Relaxed surfaces of HfS2 (P-3m1)

Miller indices refer to the conventional cell with roughly a = 3.6 Å, c = 6.2 Å. A slab's termination, or an adsorbate's site, needn't be the most stable one. Unless it was free, the lattice is the bulk crystal's, which may come from another functional.

A (0001) slab (3 Hf and 6 S atoms), relaxed in r2SCAN:
9
Lattice="3.6476 0 0 -1.8238 3.1589 0 0 0 30.1365" pbc="T T F"
S 1.824 1.053 7.507
Hf 0 0 8.938
S 0 2.106 10.369
S 1.824 1.053 13.637
Hf 0 0 15.068
S 0 2.106 16.5
S 1.824 1.053 19.767
Hf 0 0 21.199
S 0 2.106 22.629
